Relaxed structures from a DFT study of the aqueous half-reaction [Pt(OH)4(H2O)2] + 2 e⁻ ⇌ [Pt(OH)4]²⁻ + 2 H2O

They can include metastable forms and fragments. Learned potentials proposed many of the starting structures.

A dissolved species (8 H, 6 O and 1 Pt atoms, singlet), relaxed in B3LYP-D4 in a continuum of water:
15
pbc="F F F"
Pt 0.052 0.009 0.101
O -0.137 -1.76 0.923
O 0.71 -0.798 -1.621
O 0.187 1.918 -0.788
O 1.898 0.145 0.741
O -1.946 -0.092 -0.569
O -0.622 0.913 1.771
H -2.554 0.066 0.179
H -0.609 0.237 2.467
H 0.929 2.419 -0.401
H 2.434 -0.221 0.016
H 0.71 -1.759 -1.485
H 0.73 -1.949 1.321
H -2.171 -0.976 -0.914
H 0.389 1.848 -1.74

A dissolved species (8 H, 6 O and 1 Pt atoms, singlet), relaxed in B3LYP-D4 in a continuum of water:
15
pbc="F F F"
Pt -0.084 0.005 0.07
O 2.019 -0.041 0.238
O -0.14 -2.005 0.167
O 0.106 -0.172 -2.024
O 0.037 2.009 -0.082
O -2.03 0.109 -0.144
O -0.213 0.105 2.023
H -0.395 1.039 2.218
H -0.871 2.338 -0.161
H -2.358 -0.779 0.08
H -0.258 -2.237 1.102
H -0.752 -0.423 -2.416
H 2.294 0.318 1.103
H 2.326 -0.967 0.233
H 0.318 0.7 -2.407

A dissolved species (8 H, 6 O and 1 Pt atoms, singlet), relaxed in B3LYP-D4 in a continuum of water:
15
pbc="F F F"
Pt 0.165 0.046 -0.084
O 1.73 -0.279 1.052
O 1.278 0.6 -1.601
O -1.062 -0.483 1.546
O 0.211 -1.868 -0.699
O -1.557 0.313 -1.272
O 0.099 1.992 0.442
H 2.114 0.597 1.22
H 1.576 -0.231 -2.009
H -1.444 -1.369 1.403
H -0.519 -0.562 2.353
H 0.987 -2.276 -0.283
H -1.9 1.218 -1.146
H -1.325 0.254 -2.218
H -0.355 2.047 1.297

A dissolved species with 12 outer waters (32 H, 18 O and 1 Pt atoms, singlet), relaxed in B3LYP-D4 in a continuum of water:
51
pbc="F F F"
Pt -0.143 -0.218 -0.32
O 0.871 -0.975 1.211
O 1.534 0.254 -1.283
O -1.915 -0.631 0.66
O -0.18 -2.023 -1.226
O -1.199 0.494 -1.948
O -0.081 1.628 0.512
H 1.817 -0.737 1.088
H 1.596 -0.345 -2.058
H -2.024 -1.594 0.937
H -2.003 -0.071 1.491
H 0.316 -2.637 -0.661
H -2.147 0.138 -1.988
H -1.227 1.498 -1.924
H -0.703 1.652 1.26
O 1.763 2.726 -2.298
H 1.677 1.796 -1.943
H 2.149 2.638 -3.182
O 0.312 -0.141 3.707
H 0.548 -0.428 2.782
H 0.98 0.521 3.941
O 3.458 0.084 0.633
H 2.932 0.121 -0.202
H 3.187 0.922 1.078
O -3.576 -0.576 -2.154
H -4.189 -0.249 -1.479
H -3.353 -1.507 -1.878
O 2.288 2.405 1.608
H 1.42 2.112 1.228
H 2.612 3.079 0.969
O -2.653 -3.031 -1.478
H -1.719 -2.684 -1.441
H -2.825 -3.238 -0.541
O 1.292 -1.633 -3.438
H 0.708 -1.928 -2.689
H 2.006 -2.288 -3.474
O -0.908 3.098 -1.573
H -0.648 2.74 -0.683
H -0.036 3.168 -2.021
O -2.256 -3.14 1.374
H -2.779 -3.225 2.186
H -1.326 -3.401 1.616
O -1.921 0.971 2.734
H -1.164 0.608 3.268
H -2.684 1.035 3.327
O 0.365 -3.544 1.82
H 0.636 -3.702 2.737
H 0.622 -2.602 1.624
O 3.149 4.147 -0.407
H 2.67 3.685 -1.139
H 2.749 5.028 -0.362

A dissolved species (4 H, 4 O and 1 Pt atoms, charge -2, singlet), relaxed in B3LYP-D4 in a continuum of water:
9
pbc="F F F"
Pt -0.216 0.062 -0.002
O 0.408 -0.433 1.885
O -1.656 1.271 0.811
O -0.897 0.608 -1.856
O 1.184 -1.173 -0.846
H 1.953 -0.619 -1.046
H 1.166 -1.026 1.773
H -1.55 1.228 1.773
H -0.392 0.081 -2.492

A dissolved species (2 H, 3 O and 1 Pt atoms, charge -2, singlet), relaxed in B3LYP-D4 in a continuum of water:
6
pbc="F F F"
Pt 0.391 -0.822 0.133
O 0.887 -2.619 0.269
O 0.381 0.871 1.286
O -0.366 0.621 -1.137
H 0.019 1.527 0.663
H -1.312 0.421 -1.214

A dissolved species with 12 outer waters (28 H, 16 O and 1 Pt atoms, charge -2, singlet), relaxed in B3LYP-D4 in a continuum of water:
45
pbc="F F F"
Pt -1.235 -0.326 0.697
O -0.528 0.373 2.482
O 0.007 -1.94 0.832
O -1.965 -1.017 -1.084
O -2.401 1.348 0.5
H -1.689 -1.939 -1.2
H -0.29 -2.506 1.559
H -1.187 0.991 2.844
H -3.207 1.088 0.018
O 2.485 -1.022 1.193
H 2.379 -0.149 1.638
H 1.551 -1.371 1.104
O 2.913 0.288 -1.247
H 2.766 -0.248 -0.433
H 2.341 -0.121 -1.935
O 1.858 1.497 2.232
H 0.93 1.133 2.344
H 1.827 1.973 1.37
O -4.446 -0.105 -1.15
H -4.549 0.318 -2.015
H -3.549 -0.548 -1.187
O -2.776 2.292 2.929
H -2.413 3.189 2.938
H -2.699 1.989 1.973
O -1.046 0.606 -2.959
H -0.939 1.437 -2.446
H -1.422 -0.032 -2.281
O 1.78 2.638 -0.33
H 2.151 1.82 -0.742
H 0.837 2.674 -0.612
O 3.427 -3.214 -0.418
H 3.353 -2.458 0.194
H 2.538 -3.232 -0.846
O 1.215 -0.814 -3.132
H 1.497 -0.907 -4.054
H 0.4 -0.236 -3.146
O -0.883 2.738 -1.132
H -1.504 2.263 -0.491
H -1.277 3.607 -1.297
O 0.362 -1.471 4.176
H 0.001 -0.782 3.544
H 1.151 -1.811 3.728
O 0.84 -3.054 -1.461
H 0.925 -2.295 -2.078
H 0.471 -2.663 -0.621

A dissolved species with 12 outer waters (28 H, 16 O and 1 Pt atoms, charge -2, singlet), relaxed in B3LYP-D4 in a continuum of water:
45
pbc="F F F"
Pt -0.015 0.738 0.374
O 0.227 0.84 2.407
O 1.846 -0.093 0.19
O -0.288 0.584 -1.647
O -1.887 1.536 0.568
H 0.584 0.553 -2.081
H 2.382 0.171 0.959
H -0.309 1.589 2.729
H -2.176 1.872 -0.298
O 2.824 0.939 2.807
H 1.82 0.936 2.745
H 3.039 0.22 3.419
O 2.611 0.215 -2.322
H 2.535 -0.718 -2.632
H 2.417 0.148 -1.34
O -1.79 3.022 2.784
H -2.48 2.58 3.322
H -1.869 2.571 1.897
O 5.173 1.107 -2.616
H 5.668 0.732 -1.873
H 4.249 0.764 -2.499
O -3.28 -0.254 1.983
H -2.812 0.395 1.382
H -2.542 -0.746 2.409
O 1.644 -2.689 -0.207
H 2.306 -3.138 0.339
H 1.735 -1.71 0.017
O -1.597 -1.63 -2.146
H -1.099 -0.773 -1.948
H -2.494 -1.353 -2.385
O -2.109 2.363 -2.318
H -2.792 1.876 -2.804
H -1.378 1.693 -2.16
O -1 -1.358 3.206
H -0.5 -0.521 2.952
H -1.081 -1.322 4.171
O 2.294 -2.499 -2.895
H 1.439 -2.616 -3.37
H 2.075 -2.658 -1.946
O -3.788 1.436 4.063
H -4.68 1.802 3.972
H -3.693 0.796 3.308
O -0.188 -2.8 -4.138
H -0.757 -2.359 -3.452
H -0.263 -2.237 -4.924
